Relaxed structures from a DFT study of Cl on O's site in amorphous Ga2O3

They can include metastable forms and reference structures, such as a clean host or a free molecule. Learned potentials proposed many of the starting structures, and made any amorphous part.

A periodic cell (ClGa72O107, charge +1), relaxed in r2SCAN:
180
Lattice="12.9577 0 0 0 12.9577 0 0 0 12.9577" pbc="T T T"
O 3.464 0.493 0.06
Ga 9.047 2.057 0.137
O 11.636 12.364 0.171
O 1.507 5.329 0.336
O 8.027 7.248 0.271
O 10.367 9.076 0.33
Ga 7.889 11.937 0.545
Ga 0.449 11.935 0.628
Ga 3.917 2.146 0.721
O 10.563 3.023 0.713
O 0.064 7.795 0.665
O 2.873 8.138 0.65
O 5.028 10.979 0.671
O 2.293 2.986 0.787
O 9.109 0.438 0.909
O 8.054 3.408 0.943
Ga 6.273 3.826 0.859
Ga 9.59 4.684 0.933
O 11.416 5.516 0.93
O 5.774 8.329 0.951
Ga 1.378 8.715 1.532
O 1.042 10.451 1.584
O 6.213 5.493 1.676
O 9.074 11.106 1.822
O 5.392 2.367 1.89
Ga 4.256 8.255 1.913
Ga 10.551 12.475 1.884
Ga 1.51 4.321 1.967
Ga 12.269 6.707 2.002
O 6.795 12.437 2.014
Ga 8.032 7.1 2.101
Ga 10.329 9.591 2.184
O 0.75 12.78 2.223
Ga 11.351 2.953 2.347
O 9.121 5.624 2.418
O 11.584 10.97 2.49
Ga 5.36 11.196 2.507
O 0.24 3.006 2.559
O 11.319 1.113 2.75
O 8.962 8.534 2.841
O 0.717 5.946 2.864
O 11.63 8.159 2.943
Ga 5.965 1.036 2.965
O 4.038 6.779 2.978
O 4.347 9.725 3.047
O 4.524 12.772 3.084
Ga 0.411 1.262 3.223
O 1.888 8.394 3.326
Ga 0.383 11.175 3.268
Ga 5.67 5.971 3.373
Ga 8.122 12.102 3.402
O 2.567 4.438 3.497
O 7.121 7.053 3.707
O 10.685 3.72 3.788
Ga 2.3 6.472 3.775
O 9.825 12.343 3.928
O 7.514 0.941 3.97
Ga 9.371 4.873 4.149
O 6.859 10.947 4.088
O 2.144 11.393 4.099
O 2.067 1.463 4.16
Ga 2.882 9.701 4.202
Ga 3.171 12.922 4.329
Ga 10.846 0.693 4.61
O 7.907 3.847 4.623
Ga 8.774 7.938 4.626
Cl 4.78 2.263 4.743
Ga 11.827 8.64 4.689
O 12.663 0.424 4.814
Ga 1.958 3.258 4.776
O 12.956 10.115 4.797
O 5.353 5.092 4.917
O 9.75 6.398 5.132
O 10.137 9.29 5.088
Ga 8.242 2.104 5.212
O 2.663 6.745 5.546
O 9.907 1.66 5.832
Ga 7.279 10.593 5.828
O 0.44 2.935 5.899
O 7.701 8.654 5.908
O 3.546 9.594 5.894
O 4.158 12.645 5.893
Ga 6.56 4.128 5.972
Ga 4.004 5.541 6.137
O 2.829 4.028 6.159
O 11.941 7.697 6.239
Ga 0.548 1.045 6.419
Ga 5.595 0.981 6.543
O 6.96 2.333 6.543
Ga 11.035 6.005 6.613
Ga 0.49 10.542 6.56
O 10.276 4.264 6.681
Ga 4.45 11.008 6.688
O 8.804 11.116 6.74
O 6.715 12.514 6.736
Ga 10.189 9.904 6.81
O 4.808 7.144 6.889
Ga 6.293 8.167 6.949
O 1.242 12.176 6.886
O 12.877 5.593 7.026
O 5.934 10.022 6.961
Ga 3.142 8.135 7.107
O 1.336 8.989 7.077
O 7.393 5.145 7.254
O 11.705 10.916 7.258
O 11.94 0.966 7.444
O 2.155 1.551 7.361
Ga 10.851 2.59 7.404
O 4.933 4.288 7.381
Ga 0.456 7.345 7.439
Ga 0.694 4.013 7.472
Ga 3.428 3.023 7.654
O 4.629 1.567 8.039
Ga 8.026 12.318 8.006
Ga 2.54 12.867 8.09
Ga 9.045 4.727 8.154
O 2.203 6.864 8.193
O 9.857 8.945 8.323
O 3.836 11.567 8.325
Ga 11.35 12.419 8.314
O 10.259 6.206 8.384
O 9.632 0.111 8.573
O 12.358 3.239 8.583
O 2.179 4.084 8.63
O 9.495 2.876 8.677
Ga 6.17 4.769 8.745
O 6.937 8.011 8.697
O 4.142 8.762 8.879
O 12.584 7.925 9.037
Ga 8.277 9.17 9.267
O 7.702 10.937 9.379
O 7.179 0.636 9.482
Ga 2.723 5.696 9.544
Ga 10.74 7.623 9.495
O 7.872 5.008 9.615
Ga 5.524 1.556 9.705
O 4.832 5.918 9.663
Ga 5.394 7.703 9.725
Ga 3.701 10.335 9.699
O 1.744 12.765 9.725
O 1.879 10.007 9.825
Ga 9.305 1.51 9.933
O 5.614 3.388 9.958
O 11.964 11.886 10.018
Ga 0.955 8.423 10.229
Ga 12.614 2.655 10.307
Ga 0.728 11.301 10.511
O 4.312 0.572 10.692
O 11.187 1.543 10.698
O 9.228 8.426 10.666
Ga 7.592 12.187 10.722
O 2.025 7.056 10.865
O 2.946 4.556 11.045
O 1.288 2.147 11.179
Ga 8.165 4.336 11.245
O 4.73 10.727 11.163
O 9.271 12.793 11.204
Ga 2.417 0.652 11.288
Ga 4.829 4.552 11.349
O 11.49 7.082 11.258
O 8.52 2.492 11.365
O 12.749 4.189 11.402
O 6.032 8.132 11.379
O 12.945 9.583 11.394
Ga 11.095 12.778 11.428
O 9.673 5.034 12.043
Ga 11.52 5.394 12.009
O 1.329 12.162 12.049
Ga 1.61 3.792 12.103
O 6.663 5.03 12.07
Ga 4.804 12.352 12.24
O 6.674 12.711 12.211
Ga 11.861 8.524 12.381
Ga 8.747 8.737 12.402
O 4.43 6.089 12.503
Ga 5.754 9.663 12.48
O 7.63 10.26 12.46
O 4.979 3.192 12.606
Ga 2.677 6.571 12.551
Ga 6.16 6.754 12.829

A periodic cell (ClGa72O107, charge +1), relaxed in HSE06:
180
Lattice="12.9577 0 0 0 12.9577 0 0 0 12.9577" pbc="T T T"
O 3.472 0.498 0.04
Ga 9.042 2.06 0.149
O 11.63 12.364 0.177
O 1.521 5.325 0.333
O 8.014 7.264 0.28
O 10.365 9.071 0.33
Ga 7.885 11.932 0.542
Ga 0.438 11.934 0.639
Ga 3.918 2.146 0.71
O 10.547 3.026 0.742
O 0.056 7.801 0.675
O 2.867 8.127 0.659
O 5.027 10.981 0.657
O 2.3 2.989 0.778
O 9.106 0.434 0.901
O 8.044 3.414 0.93
Ga 6.264 3.829 0.86
Ga 9.586 4.684 0.942
O 11.41 5.526 0.933
O 5.754 8.328 0.938
Ga 1.377 8.712 1.534
O 1.028 10.446 1.586
O 6.189 5.489 1.672
O 9.073 11.11 1.82
O 5.391 2.353 1.873
Ga 4.252 8.251 1.914
Ga 10.544 12.477 1.89
Ga 1.515 4.316 1.962
Ga 12.272 6.704 2.009
O 6.789 12.428 2.006
Ga 8.042 7.12 2.105
Ga 10.329 9.592 2.179
O 0.731 12.771 2.237
Ga 11.363 2.957 2.358
O 9.1 5.627 2.413
O 0.251 2.992 2.547
O 11.577 10.969 2.492
Ga 5.35 11.2 2.489
O 11.313 1.121 2.759
O 0.731 5.95 2.851
O 8.976 8.537 2.857
Ga 5.963 1.03 2.954
O 4.043 6.786 2.991
O 11.63 8.153 2.95
O 4.348 9.729 3.035
O 4.522 12.768 3.076
Ga 0.417 1.26 3.229
O 1.897 8.395 3.323
Ga 0.379 11.161 3.268
Ga 5.677 5.975 3.369
Ga 8.12 12.103 3.39
O 2.557 4.435 3.494
O 7.115 7.069 3.692
O 10.735 3.798 3.768
Ga 2.306 6.465 3.775
O 7.521 0.947 3.94
O 9.822 12.351 3.916
Ga 9.377 4.886 4.141
O 6.863 10.963 4.091
O 2.145 11.39 4.095
O 2.073 1.458 4.161
Ga 2.888 9.704 4.19
Ga 3.176 12.918 4.324
Ga 10.848 0.688 4.609
O 7.934 3.847 4.626
Ga 8.766 7.943 4.642
Cl 4.795 2.245 4.722
Ga 11.822 8.636 4.693
O 12.663 0.452 4.822
Ga 1.977 3.251 4.778
O 12.946 10.117 4.799
O 5.381 5.088 4.912
O 9.732 6.399 5.146
O 10.141 9.273 5.118
Ga 8.241 2.098 5.194
O 2.671 6.718 5.548
O 9.911 1.673 5.809
Ga 7.269 10.618 5.83
O 0.472 2.945 5.915
O 7.676 8.673 5.897
O 3.529 9.587 5.888
O 4.169 12.636 5.88
Ga 6.582 4.128 5.972
O 2.892 3.998 6.132
Ga 4.032 5.532 6.129
O 11.964 7.66 6.214
Ga 0.548 1.054 6.428
Ga 5.599 0.976 6.533
O 6.959 2.329 6.513
Ga 11.037 5.999 6.62
Ga 0.477 10.537 6.563
O 10.293 4.261 6.702
Ga 4.418 11.003 6.685
O 8.798 11.116 6.749
O 6.738 12.529 6.729
Ga 10.18 9.912 6.824
O 4.81 7.155 6.87
O 5.917 10.047 6.948
O 1.223 12.172 6.89
Ga 6.277 8.2 6.953
O 12.87 5.588 7.07
Ga 3.132 8.117 7.087
O 1.325 8.987 7.075
O 7.408 5.12 7.269
O 11.698 10.918 7.269
O 11.932 0.964 7.439
O 2.157 1.537 7.374
Ga 10.85 2.584 7.409
O 4.951 4.297 7.381
Ga 0.45 7.343 7.45
Ga 0.686 4.009 7.495
Ga 3.441 3.02 7.641
O 4.646 1.581 8.024
Ga 8.03 12.325 8.011
Ga 2.505 12.851 8.104
Ga 9.054 4.721 8.165
O 2.199 6.877 8.199
O 9.855 8.945 8.33
O 3.804 11.558 8.318
Ga 11.352 12.42 8.324
O 10.254 6.21 8.385
O 9.635 0.114 8.582
O 12.37 3.214 8.598
O 2.2 4.098 8.6
O 9.507 2.87 8.684
O 6.93 8.037 8.693
Ga 6.178 4.762 8.75
O 4.147 8.76 8.877
O 12.579 7.925 9.044
Ga 8.279 9.176 9.271
O 7.714 10.945 9.384
O 7.17 0.636 9.477
Ga 2.736 5.702 9.536
Ga 10.736 7.622 9.497
O 7.878 4.988 9.623
Ga 5.518 1.556 9.697
O 4.837 5.923 9.655
Ga 5.396 7.705 9.724
Ga 3.696 10.325 9.695
O 1.735 12.753 9.743
O 1.878 10.002 9.85
Ga 9.327 1.515 9.946
O 5.61 3.387 9.959
O 11.967 11.888 10.027
Ga 0.952 8.419 10.231
Ga 12.614 2.654 10.327
Ga 0.724 11.291 10.533
O 4.307 0.573 10.681
O 11.195 1.537 10.713
O 9.226 8.432 10.668
Ga 7.598 12.205 10.713
O 2.022 7.055 10.864
O 2.944 4.557 11.03
O 1.294 2.151 11.178
O 4.722 10.721 11.158
O 9.276 12.797 11.199
Ga 2.412 0.651 11.292
Ga 8.163 4.334 11.259
Ga 4.827 4.554 11.345
O 11.482 7.077 11.261
O 8.535 2.493 11.372
O 12.743 4.184 11.419
O 6.03 8.132 11.377
O 12.935 9.573 11.394
Ga 11.094 12.773 11.435
Ga 11.514 5.393 12.018
Ga 1.617 3.797 12.099
O 6.659 5.035 12.068
O 9.67 5.029 12.056
O 1.312 12.168 12.062
Ga 4.804 12.347 12.222
O 6.673 12.696 12.202
Ga 11.857 8.514 12.384
Ga 8.743 8.739 12.401
O 4.427 6.093 12.484
Ga 2.678 6.573 12.545
Ga 5.754 9.662 12.475
O 7.628 10.254 12.472
O 4.973 3.205 12.608
Ga 6.153 6.754 12.827

A periodic cell (ClGa72O107, charge -1), relaxed in r2SCAN:
180
Lattice="12.9577 0 0 0 12.9577 0 0 0 12.9577" pbc="T T T"
Ga 9.018 2.064 0.163
O 8.082 7.386 0.181
O 11.642 12.398 0.202
O 10.472 8.945 0.315
O 1.56 5.278 0.353
O 4.786 11.025 0.472
Ga 7.884 11.895 0.549
O 10.6 2.977 0.684
O 0.166 7.744 0.652
O 2.933 8.1 0.658
Ga 0.44 11.948 0.658
O 2.303 2.924 0.817
O 8.127 3.542 0.858
Ga 6.393 4.161 0.939
Ga 9.71 4.694 0.897
O 11.531 5.47 0.89
O 5.781 8.487 0.851
O 8.98 0.482 0.981
Ga 3.973 2.056 0.954
O 9.278 10.981 1.385
O 6.427 5.98 1.514
Ga 1.455 8.706 1.532
O 0.906 10.393 1.589
Ga 4.361 8.167 1.909
Ga 10.416 12.422 1.863
Ga 1.522 4.242 1.988
Ga 12.338 6.681 1.984
Ga 7.988 7.07 2.04
O 6.751 12.061 1.968
Ga 10.312 9.56 2.141
Ga 11.332 2.882 2.341
O 9.244 5.691 2.343
Ga 5.072 11.325 2.277
O 0.785 12.736 2.272
O 0.216 2.943 2.612
O 11.287 1.042 2.735
O 5.875 3.827 2.697
O 11.486 10.993 2.655
O 8.905 8.537 2.82
Ga 5.543 1.935 2.851
O 0.762 5.897 2.87
O 4.136 6.661 2.946
O 11.631 8.111 2.915
O 4.317 9.731 2.941
O 4.358 12.812 3.028
Ga 0.31 1.18 3.279
Ga 5.764 5.656 3.334
O 1.94 8.343 3.317
Ga 0.321 11.12 3.301
O 2.555 4.35 3.544
Ga 7.625 12.437 3.541
O 10.54 3.622 3.731
O 9.444 12.482 3.717
O 7.136 1.274 3.785
Ga 2.383 6.423 3.752
O 7.26 6.801 3.788
Ga 9.359 4.931 4.072
Ga 2.933 9.661 4.185
O 2.086 11.306 4.155
Ga 3.117 12.856 4.323
O 1.892 1.345 4.359
O 6.701 11.115 4.355
Ga 10.675 0.594 4.543
Ga 8.754 7.862 4.586
O 7.933 3.971 4.712
Ga 11.799 8.564 4.673
O 12.489 0.301 4.83
Ga 1.907 3.216 4.84
O 12.932 10.03 4.816
Cl 4.485 2.34 4.891
Ga 8.165 2.182 5.087
O 5.312 5.152 5.051
O 9.85 6.384 5.112
O 10.129 9.243 5.084
O 2.667 6.753 5.532
O 9.768 1.587 5.773
O 0.356 2.891 5.91
O 7.714 8.613 5.887
O 3.649 9.575 5.862
Ga 7.371 10.536 5.882
O 4.174 12.649 5.872
Ga 6.535 4.174 6.003
Ga 3.941 5.545 6.226
O 11.982 7.659 6.24
O 2.648 4.079 6.283
Ga 0.514 1.001 6.359
O 6.873 2.346 6.438
Ga 5.566 0.968 6.538
Ga 0.511 10.509 6.538
Ga 11.058 5.961 6.624
Ga 4.572 11.016 6.624
O 10.283 4.221 6.71
Ga 10.231 9.876 6.794
O 8.872 11.128 6.764
O 6.701 12.54 6.839
O 4.814 7.138 6.944
Ga 6.31 8.139 6.934
O 1.223 12.168 6.866
O 12.894 5.554 7.037
O 6.008 10.002 7.046
Ga 3.183 8.166 7.129
O 1.393 8.977 7.075
O 7.361 5.112 7.331
O 11.74 10.878 7.281
O 11.915 0.939 7.427
O 2.12 1.547 7.389
Ga 10.842 2.547 7.412
Ga 0.517 7.303 7.405
Ga 0.72 3.976 7.483
O 4.848 4.282 7.475
Ga 3.39 3.009 7.723
Ga 8.048 12.318 8.042
O 4.638 1.574 8.052
Ga 2.53 12.85 8.069
Ga 9.046 4.683 8.18
O 2.254 6.812 8.18
O 3.823 11.547 8.231
O 9.874 8.877 8.268
Ga 11.372 12.389 8.328
O 10.279 6.167 8.395
O 9.664 0.079 8.602
O 12.354 3.21 8.584
O 9.476 2.819 8.678
O 2.142 4.035 8.747
O 6.973 7.963 8.68
Ga 6.15 4.742 8.819
O 4.131 8.762 8.845
O 12.636 7.91 8.997
Ga 8.311 9.133 9.239
O 7.762 10.903 9.36
O 7.241 0.605 9.532
Ga 10.789 7.607 9.472
O 7.892 4.963 9.648
Ga 2.782 5.647 9.578
Ga 3.731 10.361 9.63
Ga 5.581 1.529 9.691
O 4.83 5.914 9.673
Ga 5.387 7.687 9.655
O 1.782 12.706 9.732
O 1.925 9.981 9.829
Ga 9.281 1.459 9.957
O 5.635 3.352 10.05
O 11.991 11.86 10.035
Ga 1.015 8.377 10.195
Ga 12.628 2.633 10.302
Ga 0.753 11.255 10.533
O 4.319 0.574 10.61
O 9.321 8.464 10.634
O 11.202 1.52 10.695
Ga 7.621 12.064 10.782
O 2.062 6.999 10.866
O 4.863 10.801 10.978
O 3.027 4.486 11.103
O 1.287 2.114 11.171
O 11.588 7.048 11.206
O 9.292 12.758 11.234
Ga 2.416 0.644 11.289
Ga 8.206 4.322 11.288
O 5.987 8.179 11.295
O 8.541 2.478 11.378
O 12.816 4.165 11.385
O 0.045 9.533 11.367
Ga 11.117 12.766 11.445
Ga 4.873 4.458 11.502
O 9.753 5.037 12.001
O 6.694 5.076 12.045
Ga 11.597 5.374 11.965
Ga 1.663 3.729 12.133
O 1.316 12.137 12.069
Ga 4.814 12.431 12.135
O 6.679 12.742 12.207
O 7.612 10.319 12.265
Ga 11.956 8.457 12.37
Ga 8.832 8.846 12.367
Ga 5.712 9.739 12.373
O 4.482 6.09 12.527
Ga 2.718 6.53 12.572
Ga 6.214 6.892 12.735
O 3.459 0.557 12.917
O 5.088 3.224 12.908

A periodic cell (ClGa72O107, charge -1), relaxed in HSE06:
180
Lattice="12.9577 0 0 0 12.9577 0 0 0 12.9577" pbc="T T T"
Ga 9.012 2.067 0.173
O 8.07 7.4 0.187
O 11.64 12.394 0.204
O 10.468 8.948 0.309
O 1.574 5.272 0.353
O 4.789 11.024 0.454
Ga 7.881 11.885 0.546
O 10.583 2.981 0.709
O 0.154 7.748 0.663
O 2.924 8.086 0.664
Ga 0.431 11.943 0.67
O 2.317 2.927 0.813
O 8.118 3.546 0.846
O 5.76 8.486 0.834
Ga 3.983 2.053 0.948
Ga 6.391 4.177 0.936
Ga 9.704 4.694 0.905
O 11.523 5.477 0.897
O 8.979 0.474 0.968
O 9.278 10.98 1.383
O 6.419 5.991 1.51
Ga 1.452 8.701 1.532
O 0.906 10.388 1.593
Ga 4.355 8.165 1.904
Ga 10.41 12.419 1.864
Ga 1.532 4.234 1.987
Ga 12.341 6.676 1.993
Ga 7.985 7.076 2.042
O 6.748 12.045 1.96
Ga 10.307 9.557 2.136
Ga 11.346 2.885 2.348
O 9.222 5.687 2.341
Ga 5.06 11.327 2.255
O 0.764 12.724 2.285
O 0.228 2.927 2.596
O 11.482 10.984 2.65
O 11.284 1.048 2.737
O 5.89 3.845 2.696
Ga 5.56 1.964 2.844
O 8.915 8.531 2.828
O 0.776 5.896 2.86
O 11.63 8.098 2.925
O 4.315 9.731 2.928
O 4.138 6.666 2.952
O 4.324 12.795 3
Ga 0.312 1.176 3.286
Ga 5.766 5.667 3.334
O 1.946 8.341 3.312
Ga 0.315 11.105 3.301
O 2.547 4.346 3.546
Ga 7.626 12.442 3.521
O 10.594 3.685 3.72
O 9.445 12.49 3.703
O 7.147 1.282 3.758
Ga 2.388 6.418 3.752
O 7.251 6.817 3.781
Ga 9.367 4.94 4.071
Ga 2.934 9.663 4.169
O 2.079 11.299 4.162
Ga 3.117 12.85 4.315
O 1.895 1.34 4.362
O 6.712 11.138 4.354
Ga 10.672 0.598 4.535
Ga 8.739 7.869 4.596
O 7.954 3.968 4.713
Ga 11.791 8.558 4.678
O 12.483 0.327 4.836
Ga 1.927 3.206 4.845
O 12.918 10.03 4.82
Cl 4.488 2.323 4.876
Ga 8.162 2.178 5.076
O 5.331 5.145 5.051
O 9.829 6.386 5.127
O 10.13 9.228 5.109
O 2.676 6.735 5.532
O 9.766 1.596 5.749
O 0.383 2.896 5.924
O 7.688 8.642 5.874
O 3.628 9.564 5.852
Ga 7.356 10.575 5.891
O 4.189 12.638 5.855
Ga 6.553 4.172 6
Ga 3.963 5.538 6.22
O 11.998 7.626 6.221
O 2.681 4.067 6.274
Ga 0.512 1.007 6.363
O 6.863 2.341 6.408
Ga 5.57 0.956 6.535
Ga 0.498 10.504 6.54
Ga 11.059 5.956 6.63
Ga 4.526 11.005 6.618
O 10.298 4.217 6.731
Ga 10.22 9.882 6.805
O 8.867 11.127 6.776
O 6.734 12.556 6.832
O 4.816 7.148 6.927
Ga 6.293 8.175 6.931
O 1.2 12.165 6.874
O 5.985 10.029 7.034
O 12.891 5.548 7.071
Ga 3.172 8.147 7.114
O 1.381 8.974 7.078
O 7.372 5.08 7.345
O 11.73 10.879 7.289
O 11.912 0.942 7.43
O 2.126 1.534 7.394
Ga 10.858 2.554 7.433
Ga 0.509 7.299 7.417
Ga 0.726 3.974 7.496
O 4.859 4.287 7.476
Ga 3.404 3.007 7.713
O 4.656 1.584 8.041
Ga 8.059 12.326 8.05
Ga 2.494 12.839 8.085
Ga 9.053 4.678 8.191
O 2.248 6.818 8.185
O 3.787 11.54 8.222
O 9.873 8.879 8.275
Ga 11.376 12.391 8.335
O 10.274 6.169 8.395
O 9.671 0.084 8.611
O 12.375 3.194 8.599
O 9.494 2.819 8.691
O 2.164 4.041 8.731
O 6.963 7.993 8.671
Ga 6.153 4.735 8.823
O 4.13 8.761 8.834
O 12.631 7.906 9.007
Ga 8.312 9.14 9.241
O 7.773 10.912 9.366
O 7.238 0.61 9.532
Ga 10.784 7.604 9.474
Ga 2.793 5.65 9.572
Ga 5.386 7.691 9.647
Ga 3.724 10.353 9.622
Ga 5.578 1.529 9.686
O 7.896 4.947 9.655
O 4.833 5.921 9.66
O 1.775 12.699 9.752
O 1.924 9.976 9.854
Ga 9.302 1.465 9.97
O 11.997 11.863 10.041
O 5.63 3.351 10.053
Ga 1.012 8.374 10.199
Ga 12.632 2.634 10.322
O 4.317 0.573 10.602
O 9.317 8.465 10.633
Ga 0.751 11.248 10.554
O 11.214 1.516 10.708
Ga 7.63 12.084 10.773
O 2.061 6.998 10.865
O 4.852 10.794 10.969
O 3.027 4.49 11.096
O 1.295 2.119 11.174
O 11.58 7.041 11.211
O 9.3 12.764 11.226
Ga 2.414 0.644 11.297
Ga 8.206 4.321 11.299
O 5.982 8.178 11.287
O 8.555 2.48 11.384
O 12.81 4.159 11.405
O 0.037 9.523 11.369
Ga 11.119 12.763 11.449
Ga 4.872 4.457 11.503
O 9.752 5.032 12.014
O 6.692 5.08 12.043
Ga 11.591 5.371 11.977
Ga 1.673 3.731 12.135
O 1.305 12.142 12.084
Ga 4.817 12.423 12.116
O 6.68 12.727 12.199
O 7.612 10.312 12.268
Ga 11.95 8.447 12.371
Ga 8.829 8.845 12.365
Ga 5.715 9.739 12.36
O 4.482 6.091 12.511
Ga 2.721 6.527 12.565
Ga 6.21 6.897 12.73
O 3.475 0.561 12.902
O 5.088 3.237 12.914
